Relaxed structures: P-3m1 SnSe2(0001) on I41/amd TiO2(101)

6 cells of SnSe2(0001) on 4 of TiO2(101), with [11-20] along [010]; the film is strained by +2.8% and −1.3% in the plane and −0.4% along its normal. The learned potential PET-MAD placed the film on the substrate, for up to three pairs of terminations. DFT then relaxed up to 6 Å on each side of the interface, with the rest of the substrate held and the rest of the film rigid, and the same atoms of each slab alone.

The interface (96 O, 48 Se, 24 Sn and 48 Ti atoms), relaxed in r2SCAN+rVV10:
216
Lattice="3.7853 0 0 0 20.4832 0 0 0 57.6" pbc="T T F"
O 3.781 0.949 6.745
O 1.888 6.07 6.745
O 3.781 11.191 6.745
O 1.888 16.312 6.745
O 1.89 3.062 7.378
O 3.783 8.183 7.378
O 1.89 13.304 7.378
O 3.783 18.425 7.378
Ti 3.782 2.561 7.6
Ti 1.889 7.681 7.6
Ti 3.782 12.802 7.6
Ti 1.889 17.923 7.6
O 3.782 4.516 8.15
O 1.89 9.637 8.15
O 3.782 14.757 8.15
O 1.89 19.878 8.15
Ti 1.884 4.893 8.168
Ti 3.777 10.013 8.168
Ti 1.884 15.134 8.168
Ti 3.777 20.255 8.168
O 3.784 1.625 9.109
O 1.891 6.746 9.109
O 3.784 11.867 9.109
O 1.891 16.988 9.109
O 1.891 4.502 10.207
O 3.784 9.622 10.207
O 1.891 14.743 10.207
O 3.784 19.864 10.207
Ti 0.004 1.138 11.004
Ti 1.897 6.258 11.004
Ti 0.004 11.379 11.004
Ti 1.897 16.5 11.004
O 1.893 1.54 11.13
O 0 6.661 11.13
O 1.893 11.782 11.13
O 0 16.902 11.13
O 0 3.019 11.685
O 1.893 8.14 11.685
O 0 13.26 11.685
O 1.893 18.381 11.685
Ti 1.893 3.386 11.831
Ti 0 8.506 11.831
Ti 1.893 13.627 11.831
Ti 0 18.748 11.831
O 0 0.109 12.565
O 1.893 5.229 12.565
O 0 10.35 12.565
O 1.893 15.471 12.565
O 1.893 3.053 13.736
O 0 8.174 13.736
O 1.893 13.295 13.736
O 0 18.415 13.736
Ti 1.893 4.897 14.469
Ti 0 10.018 14.469
Ti 1.893 15.138 14.469
Ti 0 20.259 14.469
O 1.893 0.143 14.615
O 0 5.264 14.615
O 1.893 10.385 14.615
O 0 15.505 14.615
O 0 1.62 15.203
O 1.893 6.74 15.203
O 0 11.861 15.203
O 1.893 16.982 15.203
Ti 1.893 1.986 15.349
Ti 0 7.107 15.349
Ti 1.893 12.228 15.349
Ti 0 17.349 15.349
O 1.893 3.83 16.082
O 0 8.951 16.082
O 1.893 14.072 16.082
O 0 19.193 16.082
O 1.893 1.654 17.253
O 0 6.775 17.253
O 1.893 11.896 17.253
O 0 17.016 17.253
Ti 1.893 3.498 17.986
Ti 0 8.619 17.986
Ti 1.893 13.739 17.986
Ti 0 18.86 17.986
O 0 3.865 18.133
O 1.893 8.985 18.133
O 0 14.106 18.133
O 1.893 19.227 18.133
O 0 0.221 18.72
O 1.893 5.341 18.72
O 0 10.462 18.72
O 1.893 15.583 18.72
Ti 1.893 0.588 18.866
Ti 0 5.708 18.866
Ti 1.893 10.829 18.866
Ti 0 15.95 18.866
O 1.893 2.431 19.599
O 0 7.552 19.599
O 1.893 12.673 19.599
O 0 17.794 19.599
O 1.893 0.255 20.77
O 0 5.376 20.77
O 1.893 10.497 20.77
O 0 15.617 20.77
Ti 1.893 2.099 21.504
Ti 0 7.219 21.504
Ti 1.893 12.34 21.504
Ti 0 17.461 21.504
O 0 2.452 21.63
O 1.893 7.574 21.626
O 0.001 12.699 21.633
O 1.893 17.818 21.631
O 1.893 3.938 22.202
O 0 9.056 22.212
O 1.893 14.178 22.224
O 0.001 19.301 22.214
Ti 0 4.341 22.325
Ti 1.894 9.458 22.334
Ti 0.001 14.586 22.348
Ti 1.894 19.705 22.333
O 1.894 0.982 23.129
O 0.001 6.108 23.127
O 1.893 11.223 23.118
O 0.001 16.347 23.131
O 0.001 3.869 24.21
O 1.893 8.979 24.231
O 1.893 19.221 24.233
O 0 14.107 24.253
Ti 0.002 5.754 25.142
Ti 1.893 10.891 25.125
Ti 1.894 0.609 25.152
O 0.001 0.978 25.192
O 1.893 6.134 25.192
O 0 11.258 25.153
Ti 0 15.97 25.155
O 1.893 16.348 25.195
Ti 0.001 2.944 25.724
Ti 1.893 8.097 25.778
Ti 0 13.187 25.795
Ti 1.893 18.303 25.757
O 1.894 2.442 25.907
O 0 17.796 25.948
O 0.001 7.573 25.971
O 1.893 12.691 25.956
O 0.002 4.554 26.559
O 1.894 9.738 26.567
O 0 14.813 26.608
O 1.894 19.919 26.593
Se 3.78 11.969 28.971
Se 1.888 15.514 29.089
Se 1.885 8.376 29.245
Se 3.781 18.86 29.224
Se 1.884 1.782 29.328
Se 3.78 5.163 29.454
Sn 1.887 13.158 30.509
Sn 3.778 9.663 30.669
Sn 3.78 16.552 30.716
Sn 1.888 19.942 30.815
Sn 3.777 2.874 30.936
Sn 1.887 6.26 31.025
Se 1.886 10.896 32.129
Se 3.779 14.196 32.148
Se 1.887 17.634 32.33
Se 3.78 0.557 32.416
Se 1.884 3.972 32.547
Se 3.78 7.54 32.472
Se 1.884 1.73 35.401
Se 3.777 5.144 35.401
Se 1.884 8.558 35.401
Se 3.777 11.972 35.401
Se 1.884 15.386 35.401
Se 3.777 18.8 35.401
Sn 3.775 2.861 36.971
Sn 1.883 6.275 36.971
Sn 3.775 9.689 36.971
Sn 1.883 13.103 36.971
Sn 3.775 16.517 36.971
Sn 1.883 19.93 36.971
Se 3.776 0.583 38.535
Se 1.883 3.997 38.535
Se 3.776 7.411 38.535
Se 1.883 10.825 38.535
Se 3.776 14.238 38.535
Se 1.883 17.652 38.535
Se 1.884 1.73 41.599
Se 3.777 5.144 41.599
Se 1.884 8.558 41.599
Se 3.777 11.972 41.599
Se 1.884 15.386 41.599
Se 3.777 18.8 41.599
Sn 3.775 2.861 43.169
Sn 1.883 6.275 43.169
Sn 3.775 9.689 43.169
Sn 1.883 13.103 43.169
Sn 3.775 16.517 43.169
Sn 1.883 19.93 43.169
Se 3.776 0.583 44.733
Se 1.883 3.997 44.733
Se 3.776 7.411 44.733
Se 1.883 10.825 44.733
Se 3.776 14.238 44.733
Se 1.883 17.652 44.733
Se 1.885 1.729 47.748
Se 3.778 5.143 47.748
Se 1.885 8.557 47.748
Se 3.778 11.971 47.748
Se 1.885 15.385 47.748
Se 3.778 18.799 47.748
Sn 3.779 2.857 49.315
Sn 1.886 6.271 49.315
Sn 3.779 9.685 49.315
Sn 1.886 13.099 49.315
Sn 3.779 16.513 49.315
Sn 1.886 19.927 49.315
Se 3.778 0.575 50.872
Se 1.886 3.989 50.872
Se 3.778 7.403 50.872
Se 1.886 10.817 50.872
Se 3.778 14.23 50.872
Se 1.886 17.644 50.872

The strained slab of P-3m1 SnSe2(0001) alone (48 Se and 24 Sn atoms), relaxed in r2SCAN+rVV10:
72
Lattice="3.7853 0 0 0 20.4832 0 0 0 35.84" pbc="T T F"
Se 1.881 1.747 7.117
Se 3.774 5.161 7.117
Se 1.881 8.575 7.117
Se 3.774 11.988 7.117
Se 1.881 15.402 7.117
Se 3.774 18.816 7.117
Sn 3.775 2.878 8.674
Sn 1.882 6.293 8.674
Sn 3.775 9.706 8.674
Sn 1.882 13.12 8.674
Sn 3.775 16.534 8.674
Sn 1.882 19.948 8.674
Se 3.774 0.593 10.24
Se 1.881 4.007 10.24
Se 3.774 7.421 10.24
Se 1.881 10.835 10.24
Se 3.774 14.249 10.239
Se 1.881 17.663 10.24
Se 1.878 1.738 13.253
Se 3.771 5.151 13.253
Se 1.878 8.565 13.253
Se 3.771 11.979 13.253
Se 1.878 15.393 13.253
Se 3.771 18.807 13.253
Sn 3.77 2.868 14.823
Sn 1.877 6.282 14.823
Sn 3.77 9.696 14.823
Sn 1.877 13.11 14.823
Sn 3.77 16.524 14.823
Sn 1.877 19.938 14.823
Se 3.77 0.59 16.387
Se 1.878 4.004 16.387
Se 3.77 7.418 16.387
Se 1.878 10.832 16.387
Se 3.77 14.246 16.387
Se 1.878 17.659 16.387
Se 1.878 1.738 19.451
Se 3.771 5.151 19.451
Se 1.878 8.565 19.451
Se 3.771 11.979 19.451
Se 1.878 15.393 19.451
Se 3.771 18.807 19.451
Sn 3.77 2.868 21.02
Sn 1.877 6.282 21.02
Sn 3.77 9.696 21.02
Sn 1.877 13.11 21.02
Sn 3.77 16.524 21.02
Sn 1.877 19.938 21.02
Se 3.77 0.59 22.585
Se 1.878 4.004 22.585
Se 3.77 7.418 22.585
Se 1.878 10.832 22.585
Se 3.77 14.246 22.585
Se 1.878 17.659 22.585
Se 1.879 1.736 25.6
Se 3.772 5.15 25.6
Se 1.879 8.564 25.6
Se 3.772 11.978 25.6
Se 1.879 15.392 25.6
Se 3.772 18.806 25.6
Sn 3.773 2.865 27.166
Sn 1.88 6.278 27.166
Sn 3.773 9.692 27.166
Sn 1.88 13.106 27.166
Sn 3.773 16.52 27.166
Sn 1.88 19.934 27.166
Se 3.773 0.582 28.723
Se 1.88 3.996 28.723
Se 3.773 7.41 28.723
Se 1.88 10.824 28.723
Se 3.773 14.238 28.723
Se 1.88 17.652 28.723
